Relaxed point defects in Zr3TiO8 (I-42m)

Each is one defect in a periodic cell, named by the atoms that it adds and removes. Nearby atoms may have rearranged, and its site needn't be the most stable one. Unless it was free, the lattice is the bulk crystal's, which may come from another functional.

Mg in place of one Zr atom (MgO40Ti5Zr14), loosely relaxed in r2SCAN:
60
Lattice="7.5622 2.5207 -5.2308 -2.5207 7.5622 -5.2308 7.5622 2.5207 5.2308" pbc="T T T"
O 4.033 9.086 -8.843
Zr 7.544 10.093 -7.981
Zr 4.986 7.548 -7.882
O 6.58 8.531 -7.037
O 1.589 8.598 -6.96
O 8.98 9 -6.314
O 4.011 8.909 -6.214
O 6.244 6.189 -6.035
Zr 7.646 7.672 -5.37
Ti 5.03 5.017 -5.275
Zr 2.576 7.584 -5.3
Ti 10.095 10.067 -5.254
Zr 7.586 2.617 -5.23
Ti 5.054 10.064 -5.183
O -1.104 6.181 -4.386
O 8.961 11.197 -4.351
O 8.857 6.267 -4.276
O 6.063 8.698 -4.316
O 11.23 9.012 -4.263
O 6.112 3.968 -4.23
O 4.057 6.21 -4.21
O 1.434 6.361 -3.776
O 8.658 3.628 -3.699
O 8.618 8.686 -3.691
O 3.559 3.55 -3.617
O 11.444 6.477 -3.646
O 3.458 8.643 -3.635
Zr 5.124 2.631 -2.618
Zr 2.572 5.023 -2.635
Zr 9.943 7.487 -2.616
Zr 7.623 10.132 -2.639
Mg 7.688 4.822 -2.477
Zr 4.888 7.712 -2.538
O 6.602 6.516 -2.421
O 1.07 4.018 -1.694
O 11.106 3.992 -1.745
O 6.024 9.216 -1.722
O 3.954 6.101 -1.592
O 9.014 6.062 -1.563
O 11.172 8.927 -1.621
O 6.119 3.987 -1.514
O 8.688 8.711 -1.086
O 1.424 1.496 -1.042
O 8.752 3.467 -0.984
O 3.601 3.619 -0.968
O 11.483 6.373 -0.998
O 6.37 6.602 -0.953
O 3.642 8.705 -1.005
Zr 10.07 4.984 -0.066
Zr 5.002 4.972 0
Ti 2.44 2.556 0.076
Ti 7.751 7.649 0.073
O 3.598 1.315 0.856
O 6.396 3.598 1.024
O 8.666 6.336 0.981
O 8.962 3.873 1.549
O 6.079 6.059 1.631
Zr 5.013 2.599 2.628
Zr 7.599 5.04 2.593
O 6.471 3.649 3.638

Mg in place of one Zr atom (MgO40Ti5Zr14, charge +2, atomic moments summing to 1.7 μB), loosely relaxed in r2SCAN:
60
Lattice="7.5622 2.5207 -5.2308 -2.5207 7.5622 -5.2308 7.5622 2.5207 5.2308" pbc="T T T"
O 4.052 9.087 -8.682
Zr 5.077 7.561 -7.872
Zr 7.598 10.021 -7.841
O 1.536 8.701 -6.871
O 6.498 8.631 -6.735
O 6.151 6.13 -6.269
O 8.979 8.818 -6.303
O 3.972 9.005 -5.986
Ti 5.138 4.874 -5.291
Zr 7.62 7.421 -5.326
Zr 2.518 7.583 -5.272
Ti 9.834 9.861 -5.072
Ti 5.176 10.121 -5.109
Mg 7.683 2.654 -4.89
O 4.098 6.183 -4.372
O 11.305 9.091 -4.352
O 9.091 6.169 -4.306
O 6.247 3.961 -4.153
O 8.885 11.208 -4.221
O -1.004 6.181 -4.127
O 6.133 8.999 -3.921
O 8.738 8.732 -3.775
O 3.686 3.583 -3.674
O 6.704 6.502 -3.676
O 8.839 3.671 -3.628
O 1.605 6.572 -3.625
O 3.54 8.566 -3.55
Zr 5.085 7.299 -2.838
Zr 2.509 4.926 -2.655
Zr 7.697 4.976 -2.674
Zr 7.67 10.255 -2.676
Zr 5.15 2.643 -2.566
Zr 10.059 7.56 -2.628
O 4 6 -1.729
O 11.021 9.119 -1.726
O 1.077 3.806 -1.636
O 11.182 3.958 -1.617
O 6.187 4.115 -1.559
O 8.965 6.164 -1.61
O 1.428 1.116 -1.087
O 11.395 6.469 -1.051
O 6.301 6.752 -1.061
O 3.466 8.568 -1.069
O 4.785 8.732 -1.066
O 8.422 8.805 -1.087
O 3.651 3.634 -0.99
O 8.737 3.637 -0.995
Ti 2.489 2.399 -0.124
Zr 5.032 5.092 -0.057
Zr 10.076 5.085 -0.031
Ti 7.557 7.592 0.052
O 3.731 1.517 0.91
O 8.826 6.558 0.937
O 6.428 3.566 1.049
O 6.191 6.107 1.534
O 8.972 4.036 1.552
O 4.036 4.17 1.619
Zr 4.924 2.621 2.548
Zr 7.441 4.897 2.657
O 6.317 3.593 3.699

Mg in place of one Zr atom (MgO40Ti5Zr14, charge +1, atomic moments summing to 0.9 μB), loosely relaxed in r2SCAN:
60
Lattice="7.5622 2.5207 -5.2308 -2.5207 7.5622 -5.2308 7.5622 2.5207 5.2308" pbc="T T T"
O 3.993 9.056 -8.775
Zr 5.055 7.609 -7.863
Zr 7.605 10.006 -7.836
O 1.546 8.696 -6.876
O 6.526 8.614 -6.747
O 8.989 8.851 -6.282
O 6.162 6.144 -6.233
O 4 9.024 -6.141
Ti 5.144 4.872 -5.309
Zr 7.623 7.455 -5.286
Zr 2.567 7.61 -5.255
Ti 9.881 9.882 -5.068
Ti 5.137 10.069 -5.102
Mg 7.674 2.648 -4.905
O 4.076 6.167 -4.369
O 9.087 6.154 -4.306
O 11.309 9.045 -4.331
O 6.248 3.959 -4.17
O 8.853 11.178 -4.236
O -1.047 6.207 -4.122
O 6.212 8.982 -3.971
O 1.558 6.522 -3.652
O 6.691 6.511 -3.653
O 8.791 8.712 -3.749
O 3.662 3.565 -3.648
O 8.827 3.664 -3.614
O 3.607 8.594 -3.609
Zr 5.042 7.323 -2.843
Zr 2.501 4.932 -2.651
Zr 7.688 4.985 -2.671
Zr 7.679 10.225 -2.68
Zr 5.163 2.636 -2.574
Zr 10.11 7.527 -2.624
O 3.981 6.019 -1.72
O 11.031 9.106 -1.708
O 1.079 3.829 -1.626
O 11.158 3.97 -1.64
O 6.149 4.156 -1.596
O 8.962 6.159 -1.613
O 1.441 1.121 -1.065
O 4.794 8.752 -1.086
O 8.392 8.815 -1.078
O 3.66 3.626 -0.972
O 8.692 3.621 -0.965
O 11.383 6.468 -1.013
O 6.287 6.794 -1.026
O 3.424 8.64 -0.996
Ti 2.496 2.392 -0.12
Zr 5.049 5.09 -0.032
Zr 10.055 5.064 -0.026
Ti 7.555 7.63 0.08
O 3.741 1.482 0.907
O 8.787 6.523 0.941
O 6.45 3.625 0.998
O 8.979 4.031 1.593
O 4.063 4.105 1.633
O 6.169 6.138 1.57
Zr 5.002 2.521 2.532
Zr 7.441 4.936 2.638
O 6.328 3.615 3.669

Mg in place of one Zr atom (MgO40Ti5Zr14, charge -1, atomic moments summing to 0.9 μB), loosely relaxed in r2SCAN:
60
Lattice="7.5622 2.5207 -5.2308 -2.5207 7.5622 -5.2308 7.5622 2.5207 5.2308" pbc="T T T"
O 4.012 9.055 -8.804
Zr 7.482 10.127 -7.883
Zr 5.004 7.54 -7.848
O 6.552 8.549 -6.936
O 1.51 8.63 -6.881
O 6.168 6.157 -6.192
O 3.955 8.924 -6.194
O 8.992 8.919 -6.189
Ti 5.032 5.016 -5.269
Ti 10.083 10.088 -5.253
Zr 7.571 2.546 -5.229
Zr 2.53 7.559 -5.249
Zr 7.57 7.554 -5.237
O 6.044 3.843 -4.28
O 3.938 6.133 -4.271
O -1.103 6.206 -4.301
O 9.095 6.281 -4.3
O 6.142 8.916 -4.302
O 11.217 9.002 -4.277
O 8.928 11.159 -4.286
O 8.599 3.648 -3.656
O 3.521 3.534 -3.563
O 1.471 6.532 -3.601
O 6.568 6.46 -3.61
O 3.575 8.575 -3.589
O 8.577 8.603 -3.569
Zr 5.099 2.621 -2.577
Mg 7.571 5.02 -2.597
Zr 2.494 5.059 -2.608
Zr 5.112 7.53 -2.618
Zr 10.019 7.467 -2.585
Zr 7.594 10.129 -2.622
O 11.149 3.981 -1.668
O 3.985 6.083 -1.665
O 6.064 9.103 -1.696
O 1.062 3.963 -1.627
O 6.165 4.007 -1.575
O 8.962 6.07 -1.592
O 11.123 8.993 -1.635
O 1.411 1.414 -1.001
O 8.806 3.505 -0.953
O 3.681 3.639 -0.954
O 11.438 6.418 -0.963
O 3.636 8.716 -0.959
O 8.672 8.708 -0.97
O 6.308 6.586 -0.924
Ti 2.515 2.532 -0.009
Ti 7.569 2.531 -0.013
Zr 10.046 5.028 -0.038
Zr 5.067 5.05 -0.024
Ti 7.564 7.561 -0.015
O 3.655 1.419 0.948
O 6.452 3.619 0.998
O 8.658 6.447 0.987
O 9.006 3.984 1.608
O 6.094 6.085 1.64
O 4.036 4.02 1.669
Zr 5.068 2.498 2.617
Zr 7.563 5.043 2.613
O 6.49 3.608 3.62

Mg in place of one Zr atom (MgO96Ti12Zr35, charge -2), relaxed in r2SCAN:
144
Lattice="7.5622 7.5622 5.2308 7.5622 -7.5622 -5.2308 -5.0415 5.0415 -10.4616" pbc="T T T"
Zr 2.509 -2.49 -15.665
O 3.548 -1.411 -14.101
Mg 2.522 0.001 -13.077
O 3.936 1.026 -12.058
O 1.116 -1.029 -12.05
O 3.772 -1.524 -11.381
O 6.428 1.38 -11.417
O 1.275 1.529 -11.38
O 8.662 3.632 -11.427
O -1.439 3.679 -11.403
Ti 2.522 -2.495 -10.46
Zr 0.039 0.014 -10.487
Zr 5.006 -0.001 -10.488
Ti -2.531 2.533 -10.455
Ti 2.515 2.51 -10.451
Ti 7.551 2.511 -10.46
Zr 5.042 5.033 -10.464
O 1.412 -1.383 -9.468
O 6.445 -1.406 -9.494
O -1.402 1.417 -9.499
O 3.622 1.383 -9.477
O 8.678 1.379 -9.502
O 6.397 3.604 -9.521
O 1.39 3.666 -9.503
O 8.559 6.315 -9.538
O 6.089 -3.992 -8.832
O 3.992 -1.047 -8.808
O 6.08 1.035 -8.812
O 1.043 1.059 -8.805
O -1.073 4.027 -8.812
O 3.982 3.986 -8.82
O 9.024 3.967 -8.806
O 6.053 6.05 -8.79
O 1.05 6.099 -8.824
Zr 5.053 -2.519 -7.856
Zr 7.56 -0.008 -7.851
Zr -0.029 2.553 -7.858
Zr 2.513 5.04 -7.852
Zr -2.609 5.115 -7.875
Zr 5.045 7.561 -7.854
Zr 2.525 0.023 -7.836
Zr 5.075 2.543 -7.846
Zr 10.084 2.516 -7.842
Zr 7.638 5.129 -7.816
Zr -0.006 7.564 -7.85
O 3.568 -3.549 -6.882
O 1.478 -1.461 -6.853
O 6.516 -1.475 -6.866
O 3.588 1.486 -6.865
O 8.609 1.462 -6.87
O 11.592 3.529 -6.907
O 1.486 3.554 -6.883
O 6.54 3.595 -6.878
O -1.446 6.5 -6.878
O 3.575 6.511 -6.873
O 1.474 8.602 -6.871
O 6.497 8.614 -6.887
O 6.168 -3.934 -6.219
O 3.924 -1.112 -6.18
O 8.975 -1.135 -6.196
O 1.144 1.114 -6.185
O 6.171 1.132 -6.19
O -1.087 3.877 -6.181
O 3.928 3.924 -6.19
O 8.986 3.907 -6.184
O 1.138 6.15 -6.191
O 6.184 6.183 -6.191
O 3.905 8.967 -6.188
Ti 5.057 -5.052 -5.237
Zr 7.566 -2.56 -5.203
Zr 2.538 -2.519 -5.218
Ti 0.014 -0.002 -5.227
Ti 5.058 -0.001 -5.224
Ti 10.074 -0.005 -5.226
Zr -2.522 2.522 -5.242
Zr 2.529 2.517 -5.231
Zr 7.568 2.534 -5.236
Ti -0.006 5.036 -5.233
Ti 5.059 5.053 -5.246
Zr 2.522 7.557 -5.234
O 9.089 -3.789 -4.312
O 1.144 -1.123 -4.26
O 6.182 -1.132 -4.275
O 11.247 -1.089 -4.294
O -1.103 1.136 -4.282
O 3.926 1.113 -4.265
O 8.969 1.147 -4.268
O 1.13 3.914 -4.275
O 6.16 3.924 -4.275
O 11.187 3.899 -4.277
O 3.927 6.161 -4.279
O 3.894 11.214 -4.271
O 6.54 -3.625 -3.634
O 3.595 -1.501 -3.576
O 8.623 -1.438 -3.584
O 1.485 1.46 -3.595
O 6.511 1.477 -3.596
O 11.571 1.477 -3.581
O 3.565 3.559 -3.582
O 8.597 3.575 -3.579
O 1.481 6.508 -3.588
O 6.523 6.521 -3.595
O 3.568 8.603 -3.593
Zr 5.13 -2.591 -2.64
Zr 10.008 -2.604 -2.587
Zr 2.537 -0.033 -2.617
Zr 7.559 0.005 -2.61
Zr 12.573 -0.032 -2.609
Zr -0.003 2.498 -2.628
Zr 5.04 2.523 -2.602
Zr 10.092 2.525 -2.619
Zr 2.517 5.033 -2.606
Zr 7.573 5.061 -2.608
Zr 5.048 7.56 -2.623
O 11.092 -1.061 -1.655
O 6.048 -1.003 -1.673
O 14.059 1.039 -1.654
O 1.042 3.983 -1.653
O 4.01 6.074 -1.658
O 3.978 1.056 -1.64
O 9.016 1.067 -1.635
O 6.099 4.002 -1.646
O 6.099 9.019 -1.644
O 8.652 -1.384 -0.959
O 1.368 1.415 -0.985
O 6.42 1.42 -0.961
O 11.452 1.408 -0.961
O 3.662 3.633 -0.954
O 8.694 3.655 -0.956
O 6.45 6.439 -0.96
O 3.644 8.672 -0.961
Zr 5.025 0 0.001
Ti 2.494 2.518 -0.005
Ti 7.566 2.525 -0.007
Zr 5.038 5.042 0.007
O 3.649 1.43 0.961
O 8.675 1.395 0.958
O 11.47 3.614 0.952
O 6.449 3.652 0.955
O 9.031 3.995 1.643
O 6.113 6.103 1.636
O 4.035 4.038 1.678
Zr 7.562 5.043 2.627
O 8.595 6.523 3.592
